Relaxed surfaces of BaCdMg3Te5 (P213)

Miller indices refer to the conventional cell with roughly a = 11.2 Å. A slab's termination, or an adsorbate's site, needn't be the most stable one. Unless it was free, the lattice is the bulk crystal's, which may come from another functional.

A (110) slab (8 Ba, 8 Cd, 24 Mg and 40 Te atoms), relaxed in r2SCAN+rVV10 with the first 34 atoms held:
80
Lattice="11.1739 0 0 0 15.8022 0 0 0 30.9581" pbc="T T F"
Mg 7.804 11.143 12.344
Cd 9.225 0 12.401
Te 1.535 6.001 12.468
Mg 0.303 8.545 12.666
Ba 9.953 3.951 12.933
Te 4.052 14.541 13.106
Te 9.639 13.113 13.257
Ba 4.366 7.901 13.431
Mg 5.89 3.306 13.697
Te 7.122 5.851 13.895
Mg 2.217 0.709 14.02
Cd 3.638 11.852 13.962
Te 7.929 1.48 14.466
Te 6.145 10.643 14.587
Te 3.572 2.85 15.157
Cd 1.949 5.145 15.157
Te 10.413 8.978 15.157
Ba 6.808 14.076 15.157
Mg 10.871 13.312 15.801
Mg 8.957 6.764 15.866
Te 0.761 0 16.233
Te 2.015 11.852 16.257
Te 10.616 4.521 16.366
Mg 9.868 1.781 16.51
Te 3.245 7.21 16.637
Mg 1.306 9.254 16.938
Mg 6.893 10.498 17.326
Te 8.832 12.543 17.627
Mg 4.281 2.169 17.754
Te 5.029 15.232 17.899
Te 6.348 3.951 18.031
Te 7.602 7.901 18.007
Mg 3.37 12.989 18.398
Mg 5.284 6.441 18.463
Te 1.106 8.075 8.102
Te 2.128 3.903 8.244
Te 10.605 12.484 8.216
Te 3.351 15.095 8.635
Mg 10.539 9.941 9
Mg 0.328 5.651 9.184
Mg 8.231 13.071 9.233
Mg 2.563 1.627 9.716
Te 8.903 4.723 9.697
Mg 3.089 9.007 9.714
Mg 7.194 2.596 9.786
Te 5.116 7.252 9.969
Te 7.767 15.752 9.977
Mg 3.493 5.061 10.306
Te 6.079 11.81 10.274
Mg 5.219 14.494 10.502
Ba 1.243 13.702 10.882
Te 4.888 2.821 11.192
Cd 7.568 6.699 11.19
Te 9.168 9.003 11.193
Te 0.587 1.267 11.813
Te 2.231 10.425 11.904
Ba 1.104 5.756 19.222
Te 4.839 10.8 19.176
Cd 7.547 14.651 19.195
Te 9.352 1.098 19.303
Te 0.471 9.187 19.641
Te 2.294 2.526 19.663
Te 1.296 13.69 19.976
Mg 7.966 3.305 20.289
Cd 9.089 7.946 20.408
Cd 4.542 3.933 20.616
Mg 0.554 0.449 20.82
Mg 2.984 9.467 20.843
Ba 9.746 11.868 20.899
Te 4.069 6.752 20.988
Te 9.618 5.33 21.324
Ba 4.386 0.15 21.398
Mg 5.826 11.334 21.764
Te 7.087 13.83 21.86
Te 6.245 2.859 22.495
Te 7.861 9.45 22.46
Cd 2.176 13.237 22.668
Ba 6.828 6.241 22.977
Te 3.425 10.853 23.218
Te 1.555 0.003 23.423

A (201) slab (12 Ba, 12 Cd, 36 Mg and 60 Te atoms), relaxed in r2SCAN+rVV10:
120
Lattice="11.1739 0 0 0 24.9856 0 0 0 30.4925" pbc="T T F"
Te 0.622 20.139 7.826
Te 5.962 14.972 7.95
Ba 9.754 22.989 8.194
Te 7.258 0.242 8.375
Ba 1.454 16.68 8.359
Te 10.748 3.436 8.65
Te 2.02 6.744 8.704
Mg 4.524 12.942 8.792
Mg 10.566 6.149 8.941
Te 4.946 10.319 9.47
Te 9.311 12.217 9.554
Mg 8.969 1.777 9.863
Te 3.995 18.143 9.861
Te 8.568 7.643 10.022
Mg 7.716 14.453 9.956
Cd 10.162 19.465 9.978
Te 2.21 13.809 10.141
Mg 2.263 20.246 10.135
Mg 1.682 4.433 10.201
Te 9.733 16.695 10.354
Te 7.878 21.2 10.393
Te 3.815 22.576 10.37
Cd 2.227 24.786 10.448
Cd 7.541 10.356 10.542
Mg 6.434 23.722 10.456
Te 3.398 2.265 10.608
Mg 3.187 8.374 10.562
Mg 6.792 5.806 10.856
Te 10.693 24.632 11.102
Mg 0.093 12.394 11.468
Cd 3.674 15.863 11.499
Te 7.615 3.355 11.77
Ba 6.783 18.191 11.771
Te 4.504 6.421 12.095
Te 1.41 9.929 12.191
Mg 9.848 22.125 12.185
Te 6.173 14.813 12.436
Te 0.614 20.16 12.372
Ba 4.218 11.966 12.528
Mg 5.253 2.207 12.65
Mg 10.833 17.478 12.825
Te 0.531 5.156 12.891
Te 6.206 24.607 13.139
Ba 9.889 8.119 13.217
Mg 4.134 22.71 13.187
Ba 1.164 1.777 13.409
Te 7.084 10.188 13.449
Te 10.347 13.588 13.747
Te 2.041 16.496 13.749
Cd 9.215 4.221 13.926
Mg 5.828 7.757 14.13
Te 4.937 20.194 14.112
Te 8.729 17.635 14.69
Te 9.108 22.173 14.813
Te 4.004 3.145 14.998
Cd 1.818 9.966 15.005
Te 2.243 23.791 15.009
Mg 2.302 5.426 15.053
Mg 8.872 11.689 15.061
Mg 6.822 15.584 15.103
Mg 1.235 14.399 15.39
Mg 3.285 18.294 15.431
Mg 7.889 24.557 15.439
Te 9.591 1.852 15.495
Te 7.83 6.192 15.483
Cd 7.405 20.016 15.488
Te 3.521 7.809 15.68
Te 3.142 12.348 15.803
Te 10.524 9.789 16.381
Mg 0.241 22.226 16.363
Cd 3.629 0.776 16.567
Te 7.628 13.487 16.743
Te 4.76 16.395 16.746
Te 1.497 19.795 17.044
Ba 6.751 3.22 17.083
Mg 9.721 7.272 17.306
Ba 4.302 21.864 17.275
Te 0.619 5.376 17.354
Te 6.118 24.827 17.601
Mg 5.246 12.505 17.667
Mg 10.84 2.79 17.843
Ba 9.805 18.017 17.965
Te 6.201 9.823 18.12
Te 0.586 15.169 18.056
Mg 4.261 7.857 18.307
Te 6.997 20.054 18.302
Te 10.091 23.561 18.398
Te 2.028 1.642 18.723
Ba 1.196 11.792 18.722
Cd 9.261 14.12 18.994
Mg 5.68 17.589 19.025
Te 5.106 5.351 19.391
Mg 1.205 24.176 19.636
Te 8.985 2.732 19.884
Mg 8.774 21.609 19.931
Cd 7.814 5.197 20.045
Mg 0.847 6.26 20.036
Cd 1.954 19.627 19.951
Te 9.402 7.407 20.123
Te 2.291 8.783 20.099
Te 4.146 13.288 20.139
Mg 7.269 0.564 20.292
Mg 7.85 9.737 20.358
Te 7.797 16.174 20.352
Cd 4.575 10.517 20.515
Mg 2.129 15.53 20.536
Te 2.981 22.34 20.47
Mg 3.382 3.22 20.629
Te 9.582 11.839 20.631
Te 3.724 17.766 20.939
Te 10.533 19.663 21.023
Mg 4.979 23.834 21.551
Mg 10.111 17.041 21.701
Te 5.161 1.561 21.843
Te 7.606 23.238 21.788
Te 1.671 4.755 22.118
Ba 7.041 13.302 22.134
Ba 4.167 6.993 22.299
Te 0.375 15.01 22.543
Te 6.209 9.844 22.666

A (110) slab (8 Ba, 8 Cd, 24 Mg and 40 Te atoms), relaxed in r2SCAN+rVV10:
80
Lattice="11.1739 0 0 0 15.8022 0 0 0 31.2147" pbc="T T F"
Te 8.878 4.595 8.201
Te 7.815 0.058 8.287
Te 6.28 11.873 8.448
Mg 7.052 2.683 8.568
Te 5.082 7.398 8.591
Mg 4.424 10.008 8.888
Mg 3.632 5.265 9.442
Te 9.356 9.047 9.356
Mg 5.853 14.373 9.387
Cd 7.743 6.76 9.516
Te 4.584 2.774 9.723
Ba 1.077 13.713 9.733
Te 0.591 1.222 10.153
Te 2.212 10.474 10.438
Mg 7.896 10.996 10.61
Cd 9.216 0.142 10.729
Te 1.538 6.107 11.047
Mg 0.121 8.61 11.213
Ba 9.985 3.97 11.317
Te 3.995 14.601 11.465
Te 9.505 13.172 11.616
Ba 4.358 7.957 12.119
Mg 5.806 3.374 12.2
Te 7.088 5.886 12.302
Cd 3.649 11.922 12.439
Mg 2.083 0.818 12.455
Te 7.865 1.518 12.849
Te 6.184 10.725 12.942
Ba 6.742 14.154 13.624
Te 3.52 2.856 13.705
Cd 1.893 5.142 13.706
Te 10.331 8.944 13.75
Mg 10.808 13.292 14.147
Mg 8.832 6.7 14.356
Te 1.96 11.85 14.685
Te 0.708 15.759 14.669
Mg 9.818 1.758 14.899
Te 10.547 4.498 14.851
Te 3.178 7.192 15.234
Mg 1.261 9.262 15.491
Mg 6.848 10.491 15.723
Te 8.765 12.56 15.981
Mg 4.231 2.193 16.316
Te 4.96 15.254 16.363
Te 6.295 3.994 16.545
Te 7.547 7.903 16.529
Mg 3.245 13.053 16.859
Mg 5.221 6.461 17.068
Te 9.107 1.094 17.51
Te 4.744 10.808 17.465
Cd 7.48 14.611 17.508
Ba 1.155 5.599 17.59
Te 0.597 9.028 18.273
Te 2.278 2.432 18.366
Mg 7.67 3.132 18.76
Cd 9.236 7.83 18.776
Te 1.501 13.867 18.913
Mg 0.219 0.576 19.015
Ba 9.945 11.796 19.095
Te 3.919 6.581 19.599
Te 9.582 5.152 19.75
Ba 4.398 15.783 19.897
Mg 5.708 11.143 20.001
Te 7.125 13.645 20.168
Cd 3.629 3.809 20.486
Mg 2.309 8.757 20.605
Te 7.799 9.279 20.776
Te 6.178 2.729 21.061
Te 10.171 1.177 21.492
Ba 6.664 6.039 21.482
Cd 2.156 12.993 21.699
Mg 0.266 5.379 21.828
Mg 9.219 14.488 21.773
Te 3.769 10.706 21.859
Mg 10.011 9.745 22.327
Mg 1.465 1.268 22.646
Te 10.669 12.355 22.624
Te 0.693 7.879 22.767
Te 2.228 3.893 22.927
Te 3.291 15.158 23.014

A (320) slab (16 Ba, 16 Cd, 48 Mg and 80 Te atoms), relaxed in r2SCAN+rVV10 with the first 62 atoms held:
160
Lattice="11.1739 0 0 0 40.288 0 0 0 28.0639" pbc="T T F"
Te 1.535 18.808 11.797
Mg 9.868 38.67 11.834
Te 10.413 5.704 11.919
Ba 9.953 16.706 11.851
Te 8.832 33.508 11.941
Ba 1.221 26.486 12.046
Te 2.342 23.206 12.095
Te 10.616 1.097 12.23
Mg 8.957 3.394 12.18
Mg 2.217 13.315 12.281
Mg 5.89 15.925 12.474
Mg 0.303 21.264 12.491
Mg 7.804 23.874 12.684
Te 5.029 36.092 12.735
Mg 3.37 33.795 12.785
Ba 6.808 10.703 12.919
Te 7.929 13.983 12.87
Te 3.245 3.681 13.023
Te 4.826 31.485 13.046
Ba 4.366 20.483 13.114
Mg 4.281 38.806 13.13
Te 7.122 18.381 13.167
Te 0.558 29.74 13.279
Mg 10.871 9.828 13.4
Te 2.015 8.307 13.561
Mg 1.306 5.626 13.72
Cd 9.225 28.432 13.654
Te 6.348 0.211 13.751
Te 3.572 15.191 13.816
Cd 7.535 35.242 13.798
Te 9.639 25.628 13.966
Te 4.052 27.057 14.098
Te 9.159 37.493 14.248
Mg 6.893 6.77 14.344
Te 0.761 12.185 14.313
Cd 1.949 17.442 14.266
Cd 3.638 24.252 14.41
Te 7.602 4.09 14.502
Mg 5.284 2.568 14.663
Te 6.145 22.944 14.785
Mg 9.868 13.878 14.933
Te 1.535 34.304 14.896
Te 8.832 8.716 15.04
Te 10.413 21.2 15.018
Ba 9.953 32.202 14.95
Ba 1.221 1.693 15.145
Te 2.342 38.701 15.194
Te 10.616 16.592 15.329
Mg 8.957 18.89 15.279
Mg 2.217 28.81 15.38
Mg 5.89 31.42 15.573
Mg 0.303 36.759 15.59
Te 5.029 11.299 15.834
Mg 7.804 39.37 15.783
Mg 3.37 9.002 15.884
Ba 6.808 26.199 16.018
Te 7.929 29.479 15.969
Te 4.826 6.692 16.145
Te 3.245 19.176 16.123
Mg 4.281 14.014 16.229
Ba 4.366 35.978 16.213
Te 7.122 33.876 16.267
Te 4.264 36.36 7.815
Te 9.836 7.458 7.925
Te 2.036 22.17 8.08
Te 7.702 13.2 8.152
Cd 1.161 27.834 8.474
Te 10.77 30.128 8.47
Te 6.32 32.427 8.556
Te 1.572 3.35 8.679
Mg 7.322 15.892 8.691
Ba 0.757 10.239 8.753
Te 9.168 17.861 8.788
Cd 3.998 33.823 8.833
Ba 9.971 1.368 8.852
Te 2.801 7.57 8.906
Te 10.534 25.81 9.103
Mg 0.483 5.931 9.307
Mg 2.649 19.923 9.515
Mg 0.016 23.165 9.543
Mg 9.193 28.191 9.496
Mg 5.434 13.381 9.649
Te 5.269 20.516 9.714
Ba 7.061 35.629 9.694
Te 8.18 38.853 9.663
Mg 3.037 37.574 9.821
Te 4.863 16.046 9.906
Mg 4.158 23.05 9.858
Te 3.39 28.548 9.892
Te 7.283 2.947 9.996
Ba 4.46 4.827 9.985
Te 0.652 14.169 10.16
Mg 8.816 7.603 10.421
Cd 7.784 19.59 10.381
Cd 9.302 13.114 10.475
Te 1.862 33.145 10.494
Te 6.159 24.84 10.605
Mg 1.436 30.42 10.628
Te 3.761 40.108 10.643
Mg 6.507 0.426 10.906
Te 3.944 11.489 10.973
Cd 1.928 1.998 11.118
Te 9.573 10.261 11.065
Te 9.228 21.994 11.052
Mg 6.719 31.594 11.093
Cd 3.696 8.617 11.301
Mg 5.233 27.228 11.51
Te 7.499 28.895 11.47
Te 0.966 37.197 11.503
Te 6.256 7.374 11.702
Mg 0.175 34.69 12.016
Mg 5.762 17.995 16.048
Te 0.669 5.023 16.362
Te 6.553 15.487 16.561
Te 1.912 23.789 16.594
Mg 10.82 25.456 16.554
Cd 9.283 3.779 16.763
Cd 7.515 10.398 16.946
Te 3.986 2.136 16.999
Mg 1.132 21.09 16.971
Te 3.641 30.69 17.012
Te 9.531 0.908 17.091
Mg 0.92 11.97 17.158
Te 9.348 12.576 17.421
Mg 7.023 22.264 17.436
Te 0.572 27.844 17.459
Mg 3.229 4.793 17.643
Te 7.449 19.539 17.57
Cd 3.715 39.57 17.589
Cd 2.197 33.094 17.683
Te 6.239 38.515 17.904
Ba 10.046 7.57 18.079
Te 1.697 9.449 18.068
Mg 8.624 15.11 18.243
Te 8.977 24.137 18.172
Mg 9.745 29.635 18.206
Te 10.45 36.638 18.157
Te 10.856 32.169 18.35
Te 2.593 13.831 18.401
Ba 1.474 17.055 18.37
Mg 11.021 39.303 18.415
Mg 5.603 29.519 18.521
Mg 8.236 32.761 18.549
Mg 3.606 24.493 18.568
Mg 6.07 6.466 18.757
Te 4.947 26.875 18.961
Te 8.388 4.827 19.158
Ba 4.384 11.028 19.212
Cd 9.585 18.862 19.231
Ba 6.344 2.157 19.311
Te 3.581 34.823 19.276
Te 7.159 9.046 19.385
Mg 1.735 36.792 19.373
Te 0.733 20.258 19.508
Te 5.183 22.556 19.594
Cd 6.748 24.851 19.589
Te 2.115 39.485 19.912
Te 7.623 30.514 19.984
Te 4.249 4.938 20.139
Te 9.851 16.324 20.249

A (210) slab (12 Ba, 12 Cd, 36 Mg and 60 Te atoms), relaxed in r2SCAN+rVV10 with the first 56 atoms held:
120
Lattice="11.1739 0 0 0 24.9856 0 0 0 31.4721" pbc="T T F"
Cd 1.949 24.87 12.366
Mg 9.868 21.251 12.586
Te 0.558 12.21 12.912
Te 4.826 13.97 12.897
Mg 3.37 16.295 12.925
Te 9.639 8.044 13.083
Cd 9.225 10.866 13.122
Te 5.029 18.58 13.16
Te 10.616 23.895 13.315
Cd 3.638 6.624 13.353
Te 4.052 9.446 13.392
Mg 8.957 1.195 13.55
Te 10.413 3.52 13.578
Te 6.145 5.28 13.563
Mg 4.281 21.225 13.889
Cd 7.535 17.606 14.109
Te 3.245 1.375 14.423
Te 6.348 22.827 14.715
Te 9.159 19.783 14.835
Mg 2.217 11.027 14.881
Ba 9.953 14.445 14.875
Te 1.535 16.538 15.083
Ba 6.808 8.356 15.19
Mg 1.306 3.219 15.355
Mg 5.89 13.593 15.397
Te 2.015 5.898 15.531
Te 7.929 11.617 15.548
Mg 10.871 7.428 15.56
Mg 5.284 0.068 15.913
Te 7.602 1.597 15.941
Te 2.342 20.864 15.924
Mg 6.893 4.277 16.117
Mg 0.303 18.889 16.076
Ba 1.221 24.125 16.282
Te 7.122 15.944 16.389
Te 3.572 12.698 16.637
Ba 4.366 18.036 16.597
Mg 7.804 21.455 16.591
Te 0.761 9.654 16.757
Te 8.832 6.121 17.049
Cd 1.949 14.876 17.363
Mg 9.868 11.256 17.583
Te 0.558 2.216 17.909
Te 4.826 3.976 17.894
Mg 3.37 6.3 17.922
Cd 9.225 0.871 18.119
Te 9.639 23.035 18.08
Te 5.029 8.586 18.157
Te 10.616 13.901 18.313
Cd 3.638 21.616 18.35
Te 4.052 24.437 18.389
Mg 8.957 16.187 18.548
Te 10.413 18.511 18.575
Te 6.145 20.271 18.56
Mg 4.281 11.231 18.886
Cd 7.535 7.611 19.106
Te 0.42 22.486 7.966
Te 6.29 24.862 7.976
Te 9.467 17.859 8.148
Te 4.898 3.805 8.208
Mg 3.968 1.271 8.446
Cd 9.96 20.447 8.832
Cd 7.174 2.51 9.279
Mg 4.391 6.195 9.41
Te 3.319 11.248 9.366
Te 9.173 4.462 9.487
Te 6.424 7.826 9.823
Ba 9.625 24.592 9.804
Te 1.598 1.413 9.989
Ba 6.809 18.319 10.149
Mg 1.677 21.535 10.115
Te 2.268 15.924 10.418
Mg 11.016 17.261 10.367
Mg 6.025 23.689 10.523
Te 7.873 21.542 10.629
Te 7.91 11.491 10.722
Mg 5.376 10.199 10.865
Mg 0.173 3.78 11.009
Te 2.132 5.946 10.981
Mg 2.569 13.241 11.036
Ba 1.261 9.319 11.193
Mg 7.976 6.193 11.461
Mg 7.204 13.892 11.584
Te 3.651 22.711 11.571
Ba 4.184 3.178 11.75
Te 0.709 19.59 11.71
Te 6.889 1.041 11.769
Te 8.797 16.116 12.02
Te 3.211 16.366 19.452
Ba 9.771 4.318 19.723
Te 1.302 6.455 19.703
Te 6.296 12.891 19.762
Te 9.237 9.77 19.902
Mg 1.617 18.589 19.888
Mg 2.389 1.302 20.011
Ba 6.848 23.163 20.279
Mg 8.156 19.24 20.436
Te 7.719 1.55 20.492
Mg 5.76 3.715 20.463
Mg 10.963 22.283 20.608
Te 2.323 20.991 20.75
Te 2.286 10.939 20.843
Mg 0.438 8.792 20.949
Mg 5.43 15.22 21.105
Te 7.855 16.558 21.054
Ba 1.222 14.162 21.323
Mg 7.264 10.946 21.357
Te 7.185 6.083 21.483
Te 0.837 24.655 21.649
Ba 4.038 7.889 21.668
Te 3.586 3.033 21.985
Mg 9.978 1.301 22.062
Te 8.906 21.233 22.106
Cd 1.588 4.985 22.193
Cd 4.373 12.034 22.64
Mg 9.554 6.224 23.026
Te 10.485 3.691 23.264
Te 3.88 14.622 23.324
Te 0.704 7.619 23.496
Te 6.007 9.995 23.506

A (211) slab (12 Ba, 12 Cd, 36 Mg and 60 Te atoms), relaxed in r2SCAN+rVV10 with the first 46 atoms held:
120
Lattice="15.8022 0 0 0 19.3537 0 0 0 29.2981" pbc="T T F"
Cd 1.195 7.576 12.071
Te 6.825 12.463 12.139
Mg 4.595 4.593 12.165
Te 3.259 9.533 12.275
Mg 14.021 11.044 12.476
Te 9.801 15.984 12.462
Te 5.431 16.916 12.791
Mg 10.714 18.653 12.822
Te 13.061 4.013 12.887
Mg 12.561 6.802 12.946
Mg 2.491 12.202 12.885
Te 11.281 11.593 13.003
Mg 5.732 0.351 13.194
Te 2.051 5.142 13.286
Te 14.702 8.513 13.396
Ba 9.628 3.93 13.757
Te 8.472 0.665 13.888
Mg 15.093 15.111 13.914
Te 0 12.463 14.004
Cd 7.901 7.576 14.14
Te 6.421 5.142 14.274
Mg 1.46 0.351 14.422
Cd 10.657 14.027 14.352
Te 12.928 18.914 14.42
Mg 6.548 12.202 14.855
Te 1.262 16.916 14.885
Te 3.951 1.318 15.041
Te 10.59 7.116 14.972
Ba 3.951 7.562 15.041
Te 3.951 13.168 15.041
Cd 3.951 15.979 15.041
Mg 13.205 2.208 15.079
Ba 7.901 16.833 15.329
Te 12.952 14.965 15.677
Te 6.692 9.533 15.826
Mg 1.137 4.593 15.922
Ba 10.125 10.382 16.038
Te 0 2.062 16.052
Mg 15.158 8.66 16.132
Te 8.592 13.567 16.265
Cd 9.096 1.125 16.632
Te 14.726 6.012 16.701
Mg 12.496 17.495 16.727
Te 11.161 3.082 16.836
Mg 6.12 4.593 17.038
Te 1.9 9.533 17.023
Te 7.606 1.111 7.732
Te 1.771 3.076 7.782
Te 4.965 10.107 8.115
Te 13.342 3.961 8.252
Te 3.373 17.905 8.349
Mg 6.021 18.301 8.415
Mg 2.741 5.377 8.666
Te 9.368 11.856 8.737
Te 7.929 16.359 8.964
Mg 13.656 6.459 9.121
Ba 1.793 10.529 9.223
Mg 9.21 18.803 9.185
Cd 2.922 1.095 9.257
Te 0.632 7.15 9.313
Mg 6.742 11.701 9.329
Mg 6.781 3.078 9.468
Te 5.204 5.816 9.734
Te 14.258 11.594 9.749
Ba 11.622 13.876 10.232
Cd 11.767 3.145 10.337
Mg 9.565 6.851 10.31
Mg 5.224 8.578 10.346
Te 11.652 0.211 10.363
Te 9.123 4.202 10.441
Te 11.954 8.054 10.496
Te 2.781 13.571 10.5
Ba 15.783 3.68 10.652
Cd 0.046 13.505 10.951
Te 4.907 2.006 11.172
Mg 9.156 11.019 11.31
Te 14.357 15.92 11.334
Ba 2.196 16.851 11.323
Mg 7.282 15.231 11.439
Te 7.808 8.566 11.513
Te 0.684 0.57 11.704
Mg 14.037 18.67 11.793
Te 13.332 10.518 16.995
Mg 2.629 12.211 17.25
Mg 4.356 0.359 17.538
Mg 11.038 5.945 17.532
Te 5.119 16.98 17.454
Te 3.403 5.208 17.601
Te 6.657 1.973 17.82
Mg 13.555 13.215 17.769
Te 9.996 18.077 17.756
Te 8.297 5.691 18.487
Mg 7.224 8.283 18.45
Ba 1.621 16.952 18.504
Cd 15.752 1.199 18.733
Te 0.519 13.41 18.653
Te 14.228 18.11 18.846
Cd 2.798 7.684 19.014
Te 4.802 12.747 19.037
Mg 9.35 13.396 19.116
Mg 14.519 5.946 19.447
Te 8.756 10.51 19.436
Cd 11.669 10.061 19.493
Te 2.596 0.726 19.643
Ba 12.042 1.171 19.639
Mg 8.267 3.059 19.687
Ba 15.383 10.113 19.676
Te 12.038 7.296 19.857
Mg 5.479 15.472 19.854
Mg 6.062 10.67 20.147
Te 12.01 12.838 20.061
Mg 8.708 18.028 20.211
Te 14.603 3.262 20.393
Te 5.217 8.155 20.368
Ba 2.059 3.972 20.521
Cd 2.613 13.844 20.486
Te 8.111 15.386 20.705
Te 0.793 7.195 20.926
Te 9.118 1.139 21.422
Te 3.346 16.184 21.505

A (211) slab (20 Ba, 20 Cd, 60 Mg and 100 Te atoms), relaxed in r2SCAN+rVV10 with the first 46 atoms held:
200
Lattice="15.8022 0 0 0 19.3537 0 0 0 38.4216" pbc="T T F"
Cd 9.096 1.125 16.632
Te 14.726 6.012 16.701
Mg 12.496 17.495 16.727
Te 11.161 3.082 16.836
Mg 6.12 4.593 17.038
Te 1.9 9.533 17.023
Mg 10.392 5.75 17.447
Te 13.332 10.465 17.353
Mg 2.813 12.202 17.384
Te 5.159 16.916 17.448
Mg 4.66 0.351 17.508
Te 3.38 5.142 17.565
Mg 13.633 13.254 17.756
Te 9.952 18.045 17.848
Te 6.801 2.062 17.958
Ba 1.726 16.833 18.319
Te 0.57 13.567 18.45
Mg 7.192 8.66 18.476
Te 7.901 6.012 18.565
Cd 0 1.125 18.702
Te 14.322 18.045 18.836
Cd 2.756 7.576 18.913
Te 5.027 12.463 18.982
Mg 9.361 13.254 18.984
Mg 14.449 5.75 19.417
Te 9.163 10.465 19.447
Te 2.689 0.665 19.533
Ba 11.852 1.111 19.603
Te 11.852 6.716 19.603
Cd 11.852 9.527 19.603
Te 11.852 14.221 19.603
Mg 5.304 15.111 19.641
Ba 0 10.382 19.891
Te 5.051 8.513 20.239
Te 14.593 3.082 20.388
Mg 9.038 17.495 20.484
Ba 2.224 3.93 20.6
Te 7.901 14.965 20.613
Mg 7.257 2.208 20.693
Te 0.691 7.116 20.826
Cd 1.195 14.027 21.194
Mg 4.595 11.044 21.288
Te 6.825 18.914 21.263
Te 3.259 15.984 21.398
Te 9.801 3.082 21.585
Mg 14.021 17.495 21.599
Te 7.59 1.269 7.691
Te 1.775 3.092 7.754
Te 5.029 10.119 8.094
Te 13.269 4.041 8.159
Te 3.441 17.924 8.304
Mg 6.077 18.413 8.409
Mg 2.723 5.382 8.697
Te 9.453 11.856 8.733
Te 8.054 16.524 8.952
Mg 13.621 6.516 9.08
Mg 9.253 18.993 9.11
Cd 2.95 1.11 9.203
Ba 1.839 10.542 9.172
Te 0.603 7.166 9.292
Mg 6.809 11.737 9.301
Mg 6.741 3.179 9.488
Te 14.282 11.651 9.612
Te 5.156 5.765 9.845
Cd 11.665 3.212 10.217
Ba 11.664 13.938 10.22
Mg 5.274 8.553 10.299
Te 11.638 0.298 10.391
Mg 9.56 6.975 10.378
Te 2.81 13.584 10.434
Te 9.076 4.323 10.476
Te 11.98 8.136 10.499
Ba 15.695 3.663 10.56
Cd 0.071 13.487 10.964
Te 4.934 1.905 11.164
Ba 2.198 16.855 11.246
Mg 9.179 11.158 11.345
Te 14.406 15.978 11.291
Mg 7.452 15.466 11.427
Te 7.798 8.702 11.552
Te 0.66 0.58 11.667
Mg 13.996 18.692 11.876
Cd 1.165 7.582 12.045
Te 6.905 12.763 12.019
Te 3.301 9.469 12.21
Mg 4.508 4.408 12.251
Mg 13.994 10.962 12.279
Te 9.963 16.021 12.604
Te 12.973 4.06 12.769
Mg 2.638 12.201 12.82
Te 5.41 16.924 12.788
Mg 10.596 18.743 12.82
Mg 12.586 6.844 12.926
Te 11.346 11.671 13.034
Te 1.961 5.105 13.211
Mg 5.621 0.318 13.302
Te 14.725 8.54 13.434
Ba 9.607 3.905 13.787
Te 0.02 12.481 13.822
Te 8.371 0.672 13.92
Mg 15.095 15.162 13.882
Cd 7.852 7.567 14.134
Mg 1.453 0.371 14.335
Te 6.384 5.13 14.273
Cd 10.734 14.044 14.448
Te 12.812 19.101 14.442
Mg 6.533 12.2 14.766
Te 10.558 7.109 14.934
Te 1.274 16.927 14.864
Ba 3.905 7.538 14.994
Cd 3.939 15.968 15.018
Te 3.893 1.388 15.108
Mg 13.265 2.477 15.052
Te 3.963 13.154 15.054
Ba 7.88 16.794 15.317
Te 13.035 15.002 15.718
Te 6.664 9.548 15.808
Mg 1.143 4.585 15.888
Te 0.002 2.053 16.048
Ba 10.124 10.362 16.019
Mg 15.163 8.654 16.157
Te 8.578 13.529 16.244
Te 5.428 3.997 21.936
Mg 10.737 5.735 21.939
Te 13.05 10.466 22.015
Mg 2.485 18.655 21.979
Mg 12.531 13.239 22.064
Te 11.277 18.093 22.132
Mg 5.746 6.785 22.289
Te 2.04 11.594 22.408
Te 14.681 14.948 22.39
Te 8.507 7.148 22.925
Ba 9.651 10.419 22.924
Mg 15.063 2.233 23.099
Te 0.006 18.933 23.124
Cd 7.895 14.03 23.258
Te 13.029 6.021 23.418
Te 6.425 11.601 23.356
Cd 10.68 1.176 23.526
Mg 1.41 6.773 23.542
Te 3.901 7.803 24.04
Mg 6.571 18.629 23.998
Te 3.976 0.27 24.111
Te 1.238 4.004 24.111
Te 10.601 13.613 24.114
Ba 3.902 13.99 24.142
Cd 3.918 3.097 24.205
Mg 13.238 8.646 24.203
Ba 7.881 3.973 24.486
Te 12.945 2.09 24.97
Mg 1.102 11.054 25.048
Te 6.631 15.87 25.033
Te 0.014 8.535 25.141
Mg 15.144 15.053 25.077
Ba 9.971 16.874 25.097
Te 8.606 0.697 25.459
Cd 9.177 7.616 25.645
Mg 12.814 4.762 25.83
Te 14.623 12.464 25.764
Te 11.248 9.576 26.03
Mg 6.072 10.863 26.024
Te 13.241 16.869 26.008
Te 1.825 15.937 26.129
Mg 2.543 18.633 26.244
Mg 4.33 6.824 26.546
Te 5.11 4.086 26.583
Te 3.393 11.625 26.689
Mg 11.009 12.406 26.666
Te 10.152 5.225 26.775
Mg 13.55 0.172 26.876
Te 6.695 8.308 26.86
Te 8.236 12.037 27.513
Mg 7.215 14.622 27.629
Te 0.51 0.476 27.743
Ba 1.681 4.035 27.746
Cd 0.01 7.679 27.841
Te 4.808 19.16 28.007
Te 14.332 5.244 28.091
Cd 2.802 14.12 28.112
Mg 9.431 0.437 28.273
Mg 14.505 12.382 28.524
Cd 11.634 16.403 28.536
Te 8.745 16.906 28.538
Te 2.668 7.217 28.714
Mg 8.264 9.447 28.743
Ba 15.278 16.524 28.729
Ba 12.07 7.621 28.797
Mg 5.529 2.483 28.944
Te 12.011 13.671 29.009
Mg 8.779 5.111 29.177
Mg 6.035 17.097 29.174
Te 12.08 19.135 29.214
Cd 2.648 0.831 29.537
Te 14.648 9.724 29.493
Te 5.184 14.593 29.522
Ba 2.093 10.448 29.656
Te 8.171 2.478 29.759
Te 0.77 13.643 29.997
Te 9.101 7.544 30.49
Te 3.418 3.124 30.654
